Relaxed structures from a DFT study of these cases:
- N on O's site with added H near the interface of amorphous HfO2 on amorphous In3GaZn2O8
- N on O's site near the interface of amorphous HfO2 on amorphous In3GaZn2O8

They can include metastable forms and reference structures, such as a clean host or a free molecule. Learned potentials proposed many of the starting structures, and made any amorphous part.

A periodic cell (Ga10HHf40In30NO159Zn20), relaxed in HSE06:
261
Lattice="11 0 0 0 11 0 0 0 26.6804" pbc="T T T"
O 4.326 5.756 0.328
In 1.725 9.246 0.276
O 5.043 0.01 0.547
O 3.474 8.271 0.735
Ga 0.851 4.058 0.763
O 10.541 5.389 0.925
In 9.657 1.806 0.955
Zn 5.063 1.882 1.069
O 0.408 7.786 1.126
O 7.01 5.304 1.439
Zn 6.922 7.417 1.44
O 7.491 9.628 1.456
O 8.879 7.332 1.596
In 9.656 9.384 1.817
O 0.588 2.584 1.92
O 0.743 10.192 1.945
In 1.901 0.934 1.994
O 1.936 5.01 2.046
In 4.83 9.502 1.975
In 3.668 6.491 2.112
Zn 7.249 0.397 2.225
In 8.889 5.262 2.329
O 3.55 2.172 2.39
Ga 0.737 6.448 2.394
O 9.272 0.401 2.5
O 6.396 2.256 2.539
Zn 5.933 4.115 2.459
O 9.142 3.203 2.757
O 5.377 7.606 2.767
O 3.139 10.419 3.003
O 2.128 7.332 3.269
Zn 3.027 3.779 3.354
O 4.592 5.014 3.47
O 5.838 10.674 3.502
O 10.526 5.9 3.662
Zn 4.356 0.906 3.755
In 1.587 9.223 3.775
O 10.303 9.088 3.913
Zn 7.758 2.384 3.962
In 10.963 3.423 3.965
O 7.912 5.623 4.227
O 0.691 1.355 4.305
In 10.004 0.136 4.559
In 5.781 6.569 4.66
In 9.252 7.367 4.659
O 1.862 3.815 4.925
O 7.293 8.076 4.856
O 8.045 0.657 4.954
In 6.674 9.926 5.301
O 3.677 1.524 5.39
O 9.822 3.719 5.649
O 7.094 3.063 5.674
O 3.874 6.867 5.745
Ga 8.087 4.638 5.834
O 1.854 9.07 5.836
In 1.696 1.689 6.136
O 4.745 9.704 6.229
In 2.622 5.265 6.276
O 6.306 5.458 6.324
O 10.686 0.069 6.538
O 9.863 7.939 6.536
Ga 3.432 8.419 6.612
Ga 4.286 0.436 6.78
Zn 5.501 3.543 6.844
In 7.658 1.404 6.966
Zn 0.251 9.202 6.964
H 2.193 10.539 7.089
O 7.426 10.346 7.204
O 5.593 1.544 7.402
O 8.771 5.351 7.435
O 3.816 4.172 7.501
O 1.005 5.594 7.458
N 2.641 0.271 7.648
In 10.529 4.057 7.687
O 0.879 2.431 7.92
Ga 9.109 7.092 7.934
O 9.095 2.318 8.078
Zn 6.458 5.999 8.139
O 3.017 8.113 8.432
In 10.395 0.607 8.541
O 7.512 7.583 8.729
O 6.359 4.03 8.792
O 0.533 9.731 8.88
Zn 1.385 6.712 9.012
In 7.052 9.699 9.108
O 10.362 7.031 9.275
Zn 5.425 1.328 9.403
Zn 2.044 2.115 9.439
In 2.682 10.003 9.441
In 4.352 4.435 9.545
O 4.964 10.414 9.585
O 7.295 1.199 9.727
O 5.326 6.369 9.741
O 9.081 10.05 9.726
In 8.034 3.33 9.759
O 10.015 4.266 9.798
O 3.974 2.446 9.884
O 2.691 5.64 10.185
Ga 10.52 8.796 10.27
O 10.463 1.247 10.492
In 3.748 7.373 10.607
O 2.29 0.551 10.731
Ga 9.771 5.928 10.793
O 1.267 7.872 10.756
In 6.968 7.058 11.02
O 6.582 9.072 11.118
In 8.58 0.58 11.241
O 1.635 3.04 11.193
O 7.982 5.278 11.168
O 9.133 7.68 11.323
O 3.494 9.168 11.499
In 10.61 3.067 11.635
Ga 5.118 10.137 11.558
O 8.516 2.706 11.769
Zn 0.757 0.388 11.859
In 3.565 1.955 11.945
O 4.031 4.081 12.095
In 2.045 4.867 12.078
O 10.826 9.682 12.062
O 5.409 0.897 12.219
O 10.862 5.254 12.162
O 5.25 6.81 12.446
In 1.331 8.31 12.794
Zn 8.079 4.242 12.912
O 8.052 10.684 12.996
In 9.111 8.795 13.09
O 10.805 1.509 13.156
Ga 4.971 5.155 13.214
O 2.253 6.481 13.432
O 2.601 1.009 13.553
O 5.176 9.863 13.637
O 6.395 4.161 13.752
O 1.21 3.906 13.925
O 10.656 7.553 13.907
Zn 5.802 8.03 13.93
O 7.67 7.707 14.029
Hf 6.359 0.413 14.192
Zn 3.362 10.38 14.348
O 9.258 4.635 14.397
Hf 0.066 5.639 14.375
Zn 9.791 0.736 14.72
Hf 1.186 2.047 14.682
O 2.241 8.777 14.674
O 4.336 5.329 14.971
O 5.228 1.944 15.059
O 8.07 0.437 15.376
Hf 3.104 6.972 15.375
O 0.49 10.955 15.39
Zn 8.305 6.737 15.522
O 10.439 2.44 15.679
Hf 5.842 3.918 15.725
O 4.873 7.986 15.654
O 1.514 5.84 15.936
O 2.469 2.412 16.22
O 5.842 10.774 16.157
O 7.509 2.819 16.345
O 10.029 5.984 16.251
O 3.112 10.757 16.298
Hf 9.27 3.906 16.407
O 6.986 5.453 16.359
Hf 1.373 9.751 16.67
Hf 4.35 1.253 16.822
O 7.641 7.948 17.039
Hf 5.802 8.938 17.174
Hf 7.787 0.938 17.303
O 4.712 3.402 17.311
O 2.485 7.844 17.292
O 10.796 8.311 17.389
O 0.108 4.114 17.618
Hf 0.629 6.438 17.683
O 9.469 10.698 17.66
Hf 1.984 3.33 17.906
O 8.628 4.658 18.209
O 5.945 1.282 18.308
O 9.221 2.072 18.278
Hf 7.085 6.029 18.327
Hf 9.03 8.824 18.33
O 5.305 7.392 18.408
O 4.497 9.889 18.523
O 7.215 10.034 18.503
O 1.286 10.684 18.475
O 3.364 1.924 18.669
O 2.173 5.171 18.741
O 0.888 2.136 19.127
Hf 10.476 0.568 19.235
O 5.98 4.826 19.322
Hf 5.247 3.011 19.428
Hf 10.03 3.676 19.438
Hf 3.613 8.145 19.37
O 10.675 5.877 19.524
O 8.346 7.197 19.487
O 1.49 7.716 19.75
O 10.013 9.499 19.994
Hf 5.893 10.692 20.017
Hf 2.499 0.682 20.067
O 6.816 2.448 20.516
Hf 1.523 5.779 20.648
O 4.512 1.028 20.714
O 9.829 1.942 20.722
O 8.704 4.508 20.74
O 3.623 6.573 20.659
O 2.715 9.713 20.728
O 5.073 9.03 20.904
O 0.645 0.191 21.001
O 0.479 3.993 21.043
O 4.308 3.687 21.145
Hf 9.296 6.349 21.136
Hf 0.708 9.081 21.183
O 7.317 10.631 21.381
O 2.31 1.924 21.709
O 0.102 6.984 21.891
Hf 7.483 3.483 22.005
Hf 0.331 2.147 22.074
O 8.042 7.612 22.105
Hf 4.395 5.49 22.216
O 6.412 5.207 22.399
O 2.263 5.635 22.54
Hf 4.158 2.14 22.643
Hf 3.908 9.136 22.584
Hf 8.209 9.527 22.668
O 1.965 8.564 22.816
O 10.223 9.409 22.798
O 4.214 0.028 23.124
O 8.858 5.36 23.092
O 6.195 2.352 23.272
O 8.883 2.615 23.297
O 4.798 7.37 23.274
O 4.039 4.044 23.625
O 0.609 0.672 23.73
O 0.428 3.239 23.821
Hf 7.271 6.581 23.805
Hf 1.356 6.871 23.821
O 7.287 8.64 24.271
O 8.617 10.91 24.27
O 3.217 1.821 24.563
Hf 9.727 4.202 24.552
Hf 7.53 1.705 24.694
Hf 10.523 10.242 24.688
O 10.938 5.912 24.905
O 3.75 9.198 24.856
O 6.143 0.188 24.963
O 5.762 5.804 25.01
O 2.816 6.306 25.045
O 0.608 8.505 25.246
Hf 4.134 0.111 25.269
Hf 1.181 1.892 25.267
O 8.055 3.502 25.511
O 8.418 6.253 25.501
Hf 3.86 4.329 25.59
Hf 4.492 7.39 25.594
Hf 7.318 9.872 26.072
O 10.858 0.557 26.203
O 10.609 3.115 26.212
O 9.321 9.133 26.212
O 2.174 3.516 26.281
Zn 6.772 4.694 26.309
O 5.291 3.177 26.37
Hf 10.042 7.108 26.357
O 2.388 0.293 26.521
O 6.046 8.303 26.566
O 7.947 0.957 26.667

A periodic cell (Ga10HHf40In30NO159Zn20), relaxed in HSE06:
261
Lattice="11 0 0 0 11 0 0 0 26.6804" pbc="T T T"
O 4.302 5.784 0.327
In 1.705 9.271 0.273
O 5.031 0.032 0.537
Ga 0.821 4.091 0.741
O 3.455 8.293 0.724
In 9.622 1.838 0.944
O 10.508 5.415 0.913
Zn 5.025 1.894 1.094
O 0.388 7.804 1.116
O 6.987 5.327 1.427
Zn 6.891 7.429 1.426
O 7.441 9.664 1.456
O 8.848 7.359 1.581
In 9.608 9.41 1.802
O 0.552 2.621 1.889
O 0.692 10.218 1.921
In 1.847 0.965 1.999
O 1.908 5.033 2.031
In 4.82 9.522 1.963
In 3.642 6.518 2.113
Zn 7.209 0.423 2.252
In 8.858 5.292 2.324
O 3.519 2.174 2.42
Zn 5.902 4.133 2.431
Ga 0.708 6.468 2.383
O 9.228 0.428 2.483
O 6.386 2.281 2.532
O 9.109 3.231 2.742
O 5.356 7.626 2.757
O 3.102 10.424 2.948
Zn 2.998 3.807 3.334
O 2.095 7.353 3.256
O 4.571 5.029 3.455
O 5.787 10.703 3.52
O 10.496 5.923 3.653
In 1.536 9.247 3.724
Zn 4.262 0.875 3.793
In 10.935 3.462 3.933
O 10.249 9.109 3.895
Zn 7.732 2.425 3.97
O 0.648 1.369 4.209
O 7.887 5.645 4.233
In 9.964 0.159 4.525
In 5.758 6.588 4.658
In 9.214 7.394 4.661
O 7.258 8.108 4.845
O 1.835 3.825 4.902
O 8.016 0.685 4.955
In 6.629 9.951 5.313
O 3.525 1.404 5.437
O 9.798 3.715 5.625
O 7.062 3.095 5.688
O 3.831 6.885 5.674
Ga 8.07 4.662 5.846
O 1.823 9.17 5.762
In 1.571 1.65 6.087
O 4.71 9.716 6.247
In 2.607 5.274 6.254
O 6.301 5.512 6.346
O 10.757 0.131 6.479
O 9.841 7.959 6.539
Ga 3.361 8.444 6.533
Ga 4.205 0.409 6.856
Zn 5.497 3.573 6.879
Zn 0.256 9.209 6.925
In 7.613 1.418 6.971
O 7.428 10.351 7.203
O 5.545 1.543 7.379
O 8.796 5.341 7.435
H 2.013 10.719 7.432
O 3.813 4.22 7.504
O 1.003 5.588 7.452
In 10.546 4.05 7.663
N 2.683 0.307 7.922
O 0.858 2.399 7.889
Ga 9.135 7.071 7.942
O 9.082 2.324 8.051
Zn 6.364 6.041 8.171
O 2.889 8.094 8.282
In 10.366 0.623 8.508
O 7.522 7.552 8.744
O 6.33 4.072 8.795
O 0.469 9.761 8.824
Zn 1.486 6.756 8.973
In 7.042 9.655 9.098
Zn 2.166 1.851 9.308
O 10.408 7.03 9.278
Zn 5.427 1.3 9.393
In 4.3 4.445 9.556
In 2.663 9.772 9.576
O 5.049 10.377 9.612
O 7.298 1.262 9.706
In 8.019 3.357 9.74
O 9.042 10.047 9.722
O 10.023 4.255 9.777
O 5.274 6.391 9.836
O 3.997 2.432 9.884
O 2.654 5.655 10.239
Ga 10.502 8.817 10.233
O 10.451 1.2 10.476
O 1.339 8.067 10.691
O 2.333 0.428 10.799
Ga 9.796 5.91 10.776
In 7.003 7.042 10.99
In 3.784 7.163 11.13
In 8.545 0.58 11.22
O 1.663 2.961 11.164
O 8.006 5.259 11.165
O 6.673 9.059 11.188
O 9.163 7.657 11.314
In 10.628 3.028 11.545
O 3.602 9.125 11.559
Ga 5.191 10.12 11.565
O 8.536 2.7 11.748
Zn 0.749 0.381 11.843
In 3.563 1.909 11.919
O 4.054 4.068 12.088
In 2.035 4.774 12.097
O 10.793 9.686 12.068
O 5.437 0.885 12.234
O 10.877 5.229 12.155
O 5.411 6.743 12.55
In 1.318 8.323 12.773
Zn 8.055 4.193 12.897
O 8.083 10.726 13.016
O 10.838 1.525 13.141
In 9.11 8.803 13.062
O 2.59 6.593 13.158
Ga 4.983 5.086 13.264
O 2.645 1.031 13.59
O 5.22 9.862 13.681
O 6.399 4.085 13.796
O 10.696 7.492 13.843
O 1.24 3.941 13.946
Zn 5.875 8.047 13.981
O 7.736 7.758 14.103
Hf 6.371 0.432 14.206
Zn 3.383 10.376 14.331
O 9.197 4.604 14.41
Hf 10.973 5.584 14.359
O 2.238 8.776 14.638
Zn 9.792 0.746 14.678
Hf 1.199 2.042 14.679
O 4.321 5.306 14.996
O 5.218 1.935 15.101
Hf 3.132 7.004 15.332
O 8.083 0.469 15.385
O 0.496 10.964 15.385
Zn 8.295 6.732 15.572
O 10.446 2.454 15.654
O 4.891 7.984 15.672
Hf 5.826 3.908 15.771
O 1.485 5.925 15.812
O 2.462 2.389 16.235
O 10.011 5.961 16.245
O 5.875 10.782 16.19
O 3.127 10.725 16.291
O 7.488 2.822 16.388
Hf 9.261 3.876 16.43
O 6.953 5.464 16.382
Hf 1.375 9.754 16.671
Hf 4.346 1.225 16.846
O 7.64 7.95 17.066
Hf 5.811 8.948 17.198
Hf 7.785 0.931 17.312
O 4.67 3.404 17.341
O 2.48 7.842 17.254
O 10.794 8.306 17.378
O 0.138 4.128 17.597
Hf 0.646 6.433 17.634
O 9.468 10.703 17.669
Hf 2.016 3.33 17.912
O 9.248 2.097 18.243
O 8.636 4.674 18.213
O 5.946 1.285 18.328
Hf 7.082 6.037 18.347
Hf 9.041 8.827 18.342
O 5.308 7.408 18.431
O 4.496 9.911 18.527
O 7.22 10.037 18.524
O 1.288 10.691 18.471
O 3.366 1.906 18.681
O 2.18 5.202 18.706
O 0.899 2.152 19.127
Hf 10.485 0.587 19.226
O 5.98 4.826 19.329
Hf 5.243 3.012 19.446
Hf 10.049 3.699 19.431
Hf 3.623 8.166 19.393
O 10.687 5.902 19.503
O 8.345 7.208 19.5
O 1.51 7.747 19.753
O 10.018 9.51 19.997
Hf 5.894 10.712 20.029
Hf 2.497 0.695 20.087
O 6.824 2.461 20.519
Hf 1.527 5.804 20.628
O 4.514 1.049 20.729
O 9.833 1.964 20.703
O 8.715 4.52 20.734
O 3.627 6.577 20.653
O 2.717 9.736 20.744
O 5.067 9.045 20.91
O 0.638 0.208 21.001
O 0.487 4.015 21.029
O 4.298 3.703 21.149
Hf 9.299 6.363 21.136
Hf 0.707 9.098 21.188
O 7.317 10.653 21.387
O 2.302 1.943 21.716
O 0.103 7.004 21.879
Hf 7.482 3.511 22.001
Hf 0.322 2.169 22.073
O 8.042 7.625 22.105
Hf 4.385 5.507 22.224
O 6.401 5.228 22.393
O 2.252 5.657 22.529
Hf 3.899 9.158 22.599
Hf 4.15 2.163 22.653
Hf 8.207 9.54 22.666
O 1.96 8.582 22.822
O 10.222 9.423 22.798
O 4.196 0.053 23.128
O 8.843 5.375 23.081
O 6.188 2.378 23.264
O 8.883 2.631 23.282
O 4.791 7.389 23.274
O 4.028 4.064 23.63
O 0.596 0.696 23.725
O 0.42 3.265 23.811
Hf 7.253 6.602 23.801
Hf 1.343 6.886 23.814
O 7.274 8.662 24.264
O 8.608 10.927 24.257
Hf 9.714 4.223 24.542
O 3.206 1.848 24.57
Hf 7.525 1.718 24.676
Hf 10.51 10.266 24.688
O 6.126 0.212 24.949
O 10.921 5.934 24.898
O 3.739 9.22 24.852
O 5.743 5.82 25.009
O 2.8 6.323 25.036
O 0.587 8.527 25.243
Hf 4.116 0.134 25.273
Hf 1.165 1.916 25.265
O 8.031 3.523 25.487
O 8.402 6.273 25.489
Hf 3.842 4.351 25.595
Hf 4.473 7.409 25.594
Hf 7.293 9.902 26.067
O 10.837 0.587 26.195
O 10.582 3.141 26.194
O 9.297 9.162 26.211
O 2.149 3.544 26.271
Zn 6.753 4.705 26.301
Hf 10.022 7.134 26.348
O 5.258 3.206 26.406
O 2.365 0.317 26.515
O 7.933 0.979 26.641
O 6.03 8.322 26.554

A periodic cell (Ga10Hf40In30O160Zn20), relaxed in r2SCAN:
260
Lattice="11 0 0 0 11 0 0 0 26.6804" pbc="T T T"
O 4.3 5.721 0.318
In 1.689 9.243 0.275
O 5.058 10.994 0.463
Ga 0.807 4.055 0.745
O 3.442 8.242 0.683
In 9.6 1.826 0.928
O 10.479 5.366 0.881
Zn 5.028 1.845 1.093
O 0.381 7.755 1.099
O 6.955 5.303 1.401
Zn 6.879 7.406 1.427
O 7.425 9.644 1.446
O 8.831 7.311 1.557
In 9.595 9.364 1.789
O 0.539 2.58 1.895
In 4.797 9.498 1.913
O 0.672 10.188 1.91
In 1.856 0.939 1.966
O 1.902 5.001 2.017
In 3.627 6.494 2.102
Zn 7.224 0.404 2.283
In 8.828 5.236 2.306
O 9.241 0.397 2.42
O 3.543 2.137 2.445
O 6.421 2.284 2.436
Zn 5.872 4.114 2.426
Ga 0.704 6.44 2.387
O 5.344 7.603 2.72
O 9.099 3.186 2.76
O 3.094 10.418 2.901
Zn 2.995 3.786 3.289
O 2.083 7.324 3.264
O 5.727 10.703 3.419
O 4.557 5.007 3.467
O 10.49 5.838 3.633
In 1.514 9.241 3.753
Zn 4.2 0.812 3.876
Zn 7.654 2.457 3.944
O 10.191 9.07 3.887
In 10.91 3.467 3.967
O 0.659 1.359 4.314
O 7.843 5.566 4.251
In 9.951 0.155 4.445
In 5.751 6.555 4.637
In 9.188 7.328 4.609
O 7.912 0.645 4.779
O 7.237 8.074 4.769
O 1.878 3.783 4.907
In 6.563 9.927 5.174
O 3.785 1.383 5.619
O 7.122 3.067 5.716
O 9.815 3.836 5.705
O 3.859 6.904 5.686
O 1.832 9.367 5.72
Ga 8.055 4.657 5.928
In 1.806 1.818 6.018
In 2.671 5.282 6.216
O 4.734 9.629 6.233
O 6.293 5.497 6.408
Ga 3.226 8.485 6.456
O 10.002 0.305 6.553
O 9.704 7.738 6.57
In 7.883 1.312 6.853
Zn 5.504 3.39 6.852
Ga 4.367 0.235 7.088
Zn 9.487 9.529 7.118
O 7.547 10.137 7.067
O 5.785 1.42 7.341
O 1.047 5.603 7.42
O 3.827 4.111 7.465
O 2.508 0.559 7.684
In 10.609 4.097 7.68
O 8.661 5.167 7.717
O 0.925 2.469 7.896
Zn 6.098 6.332 8.039
Ga 9.072 6.931 8.05
O 9.061 2.38 8.204
O 1.45 10.653 8.205
O 2.935 8.063 8.267
In 10.579 0.822 8.52
O 7.472 7.612 8.768
O 6.211 3.678 8.938
Zn 1.519 6.796 8.873
In 6.681 9.702 8.898
O 4.701 10.481 8.921
O 9.812 9.822 9.067
Zn 5.678 1.618 9.323
O 10.431 6.967 9.329
Zn 2.157 2.007 9.383
In 4.271 4.421 9.526
O 7.277 0.606 9.633
In 8.12 3.682 9.613
In 2.798 9.725 9.611
O 5.311 6.34 9.798
O 4.014 2.373 9.883
O 10.196 4.277 9.859
O 2.631 5.698 10.231
Ga 10.502 8.719 10.336
O 10.385 1.105 10.563
O 1.335 8.262 10.593
O 2.327 0.445 10.744
Ga 9.879 5.926 10.838
In 7.044 7.114 10.944
O 6.482 9.118 10.956
In 3.846 7.151 11.13
O 1.655 2.949 11.191
O 8.076 5.328 11.16
In 8.449 0.66 11.275
O 9.154 7.751 11.354
O 8.436 2.748 11.619
In 10.599 2.998 11.579
O 3.655 9.153 11.584
Zn 0.782 0.373 11.865
In 3.592 1.885 11.909
Ga 5.239 10.088 11.862
O 4.067 4.07 12.063
In 2.046 4.787 12.096
O 10.8 9.704 12.136
O 10.91 5.272 12.23
O 5.48 0.887 12.265
O 5.478 6.753 12.534
In 1.375 8.371 12.785
Zn 8.07 4.207 12.88
O 7.985 10.653 12.996
O 2.63 6.632 13.13
O 10.819 1.526 13.167
Ga 5.022 5.076 13.233
In 9.17 8.831 13.196
O 2.638 0.991 13.571
O 6.424 4.063 13.785
O 5.254 9.824 13.766
O 10.757 7.506 13.882
O 1.276 3.942 13.968
O 7.763 7.677 14.087
Zn 5.908 7.963 14.062
Hf 6.402 0.449 14.294
O 9.227 4.556 14.399
Hf 10.997 5.584 14.395
Zn 3.376 10.387 14.386
Zn 9.852 0.72 14.746
Hf 1.228 2.054 14.684
O 2.282 8.768 14.675
O 4.34 5.306 14.963
O 5.199 1.931 15.104
O 8.131 0.432 15.391
Hf 3.157 6.995 15.353
O 0.535 10.929 15.379
Zn 8.312 6.706 15.6
O 10.488 2.42 15.688
O 4.914 7.967 15.709
Hf 5.827 3.906 15.77
O 1.512 5.917 15.835
O 2.488 2.382 16.233
O 5.904 10.784 16.21
O 7.496 2.794 16.349
O 10.014 5.946 16.253
O 3.147 10.716 16.32
Hf 9.274 3.848 16.428
O 6.938 5.465 16.379
Hf 1.387 9.728 16.697
Hf 4.354 1.219 16.878
O 7.655 7.955 17.048
Hf 5.83 8.944 17.237
Hf 7.802 0.918 17.336
O 4.68 3.416 17.346
O 2.523 7.836 17.281
O 10.817 8.293 17.37
O 0.152 4.12 17.59
Hf 0.668 6.423 17.672
O 9.495 10.692 17.653
Hf 2.027 3.322 17.918
O 9.245 2.09 18.234
O 8.631 4.652 18.191
O 5.961 1.288 18.326
Hf 9.059 8.812 18.338
Hf 7.087 6.025 18.356
O 5.327 7.401 18.449
O 4.51 9.918 18.534
O 7.245 10.037 18.535
O 1.303 10.673 18.476
O 3.372 1.889 18.681
O 2.202 5.189 18.713
O 0.9 2.137 19.114
Hf 10.495 0.57 19.233
Hf 10.056 3.688 19.431
O 5.985 4.831 19.352
Hf 3.613 8.16 19.389
Hf 5.248 3.014 19.457
O 10.685 5.877 19.49
O 8.359 7.195 19.484
O 1.494 7.721 19.724
O 10.02 9.496 19.99
Hf 2.509 0.68 20.1
Hf 5.913 10.718 20.057
O 6.838 2.449 20.502
Hf 1.531 5.781 20.643
O 4.524 1.051 20.727
O 9.829 1.946 20.692
O 8.704 4.508 20.701
O 3.627 6.588 20.657
O 2.725 9.71 20.727
O 5.097 9.051 20.916
O 0.641 0.184 21.002
O 0.483 3.999 21.025
O 4.272 3.699 21.128
Hf 9.297 6.344 21.146
Hf 0.708 9.075 21.192
O 7.352 10.674 21.388
O 2.291 1.935 21.709
O 0.106 6.979 21.866
Hf 7.501 3.492 22
Hf 0.307 2.142 22.091
O 8.028 7.602 22.079
Hf 4.392 5.497 22.223
O 6.403 5.197 22.377
O 2.254 5.635 22.528
Hf 3.909 9.131 22.601
Hf 4.146 2.157 22.652
Hf 8.213 9.516 22.658
O 1.967 8.558 22.808
O 10.229 9.384 22.779
O 4.172 0.039 23.094
O 8.847 5.346 23.055
O 6.186 2.36 23.229
O 8.914 2.599 23.255
O 4.811 7.357 23.263
O 4.028 4.051 23.616
O 0.594 0.671 23.707
O 0.44 3.255 23.803
Hf 7.243 6.58 23.799
Hf 1.342 6.867 23.827
O 7.27 8.637 24.246
O 8.623 10.907 24.224
Hf 9.716 4.199 24.537
O 3.206 1.843 24.55
Hf 7.524 1.679 24.653
Hf 10.506 10.232 24.685
O 3.759 9.19 24.827
O 6.128 0.173 24.875
O 10.918 5.901 24.882
O 5.744 5.778 24.995
O 2.793 6.292 25.029
Hf 4.118 0.115 25.245
O 0.585 8.491 25.222
Hf 1.164 1.88 25.263
O 8.02 3.498 25.453
O 8.397 6.234 25.463
Hf 3.839 4.291 25.593
Hf 4.473 7.366 25.588
Hf 7.27 9.885 26.065
O 10.839 0.545 26.184
O 10.578 3.1 26.17
O 9.276 9.125 26.181
O 5.261 3.122 26.347
O 2.145 3.499 26.281
Zn 6.733 4.648 26.294
Hf 10.008 7.098 26.337
O 2.371 0.298 26.483
O 6.027 8.282 26.533
O 7.922 0.948 26.593
